Relaxed surfaces of Ir5Al8 (Pm-3m)

Miller indices refer to the conventional cell with roughly a = 5.9 Å. A slab's termination, or an adsorbate's site, needn't be the most stable one. Unless it was free, the lattice is the bulk crystal's, which may come from another functional.

A (111) slab (48 Al and 30 Ir atoms), relaxed in RPBE:
78
Lattice="8.4248 0 0 0 14.5922 0 0 0 24.6382" pbc="T T F"
Ir 0 14.569 7.562
Al 0 2.464 7.991
Al 2.161 13.349 7.984
Al 6.263 13.349 7.984
Al 4.212 2.426 8.066
Al 0 9.732 8.093
Al 2.172 6.11 8.255
Al 6.253 6.11 8.255
Al 4.212 9.664 8.276
Ir 0 4.861 8.848
Ir 2.146 1.226 8.859
Ir 6.279 1.226 8.859
Ir 4.212 4.816 8.935
Ir 0 12.125 8.862
Ir 4.212 12.157 8.862
Ir 2.073 8.533 8.961
Ir 6.351 8.533 8.961
Al 2.053 3.63 9.709
Al 6.371 3.63 9.709
Al 0 7.249 9.742
Al 4.212 7.292 9.683
Al 2.114 11.003 9.731
Al 6.311 11.003 9.731
Al 4.212 14.554 9.706
Al 0 0.005 9.895
Ir 4.212 2.411 10.696
Ir 0 9.748 10.727
Al 0 4.855 11.336
Al 2.07 1.185 11.427
Al 6.355 1.185 11.427
Al 4.212 4.919 11.438
Al 0 12.21 11.44
Al 4.212 12.164 11.356
Al 2.158 8.493 11.466
Al 6.266 8.493 11.466
Ir 0 0 12.319
Ir 4.212 0 12.319
Ir 2.112 3.638 12.304
Ir 6.313 3.638 12.304
Ir 0 7.296 12.319
Ir 4.212 7.296 12.319
Ir 2.112 10.954 12.334
Ir 6.313 10.954 12.334
Al 0 2.382 13.198
Al 2.158 6.099 13.172
Al 6.266 6.099 13.172
Al 4.212 9.674 13.2
Al 2.07 13.407 13.212
Al 6.355 13.407 13.212
Al 4.212 2.428 13.282
Al 0 9.737 13.302
Ir 0 4.844 13.911
Ir 4.212 12.181 13.942
Al 0 14.587 14.743
Al 4.212 0.038 14.932
Al 2.114 3.589 14.907
Al 6.311 3.589 14.907
Al 0 7.343 14.896
Al 2.053 10.962 14.929
Al 6.371 10.962 14.929
Al 4.212 7.3 14.955
Ir 2.073 6.059 15.677
Ir 6.351 6.059 15.677
Ir 4.212 9.776 15.704
Ir 4.212 2.435 15.776
Ir 0 2.467 15.776
Ir 0 9.731 15.79
Ir 2.146 13.367 15.779
Ir 6.279 13.367 15.779
Al 4.212 4.928 16.362
Al 2.172 8.482 16.383
Al 6.253 8.482 16.383
Al 0 4.861 16.546
Al 0 12.128 16.647
Al 4.212 12.166 16.572
Al 2.161 1.243 16.654
Al 6.263 1.243 16.654
Ir 0 0.023 17.076

A (111) slab with F added as an adsorbate (48 Al, 1 F and 30 Ir atoms), relaxed in RPBE with the first 43 atoms held:
79
Lattice="8.4248 0 0 0 14.5922 0 0 0 24.6382" pbc="T T F"
Ir 0 14.569 6.312
Al 0 2.464 6.741
Al 2.161 13.349 6.734
Al 6.263 13.349 6.734
Al 4.212 2.426 6.816
Al 0 9.732 6.843
Al 2.172 6.11 7.005
Al 6.253 6.11 7.005
Al 4.212 9.664 7.026
Ir 2.146 1.226 7.609
Ir 6.279 1.226 7.609
Ir 0 4.861 7.598
Ir 0 12.125 7.612
Ir 4.212 12.157 7.612
Ir 4.212 4.816 7.685
Ir 2.073 8.533 7.711
Ir 6.351 8.533 7.711
Al 4.212 7.292 8.433
Al 2.053 3.63 8.459
Al 6.371 3.63 8.459
Al 0 7.249 8.492
Al 2.114 11.003 8.481
Al 6.311 11.003 8.481
Al 4.212 14.554 8.456
Al 0 0.005 8.645
Ir 4.212 2.411 9.446
Ir 0 9.748 9.477
Al 0 4.855 10.086
Al 4.212 12.164 10.106
Al 2.07 1.185 10.177
Al 6.355 1.185 10.177
Al 4.212 4.919 10.188
Al 2.158 8.493 10.216
Al 6.266 8.493 10.216
Al 0 12.21 10.19
Ir 0 0 11.069
Ir 4.212 0 11.069
Ir 2.112 3.638 11.054
Ir 6.313 3.638 11.054
Ir 0 7.296 11.069
Ir 4.212 7.296 11.069
Ir 2.112 10.954 11.084
Ir 6.313 10.954 11.084
Al 0 2.393 11.929
Al 2.153 6.103 11.909
Al 6.272 6.103 11.909
Al 4.212 9.691 11.885
Al 2.077 13.406 11.941
Al 6.347 13.406 11.942
Al 4.212 2.435 12.031
Al 0 9.735 12.053
Ir 0 4.844 12.662
Ir 4.212 12.187 12.727
Al 0 0.029 13.469
Al 2.117 3.588 13.647
Al 6.308 3.588 13.647
Al 0 7.333 13.645
Al 4.213 0.032 13.691
Al 4.212 7.272 13.694
Al 2.048 10.969 13.683
Al 6.376 10.97 13.684
Ir 2.075 6.048 14.419
Ir 6.35 6.048 14.419
Ir 4.212 9.753 14.365
Ir 4.212 2.43 14.531
Ir 0 2.477 14.519
Ir 0 9.724 14.54
Ir 2.126 13.377 14.503
Ir 6.299 13.378 14.504
Al 4.212 4.924 15.116
Al 2.175 8.474 15.096
Al 6.249 8.474 15.096
Al 0 4.867 15.294
Al 2.159 1.263 15.399
Al 6.265 1.264 15.4
Al 0 12.118 15.385
Al 4.212 12.152 15.4
Ir -0.001 0.022 15.789
F 4.213 12.11 17.092
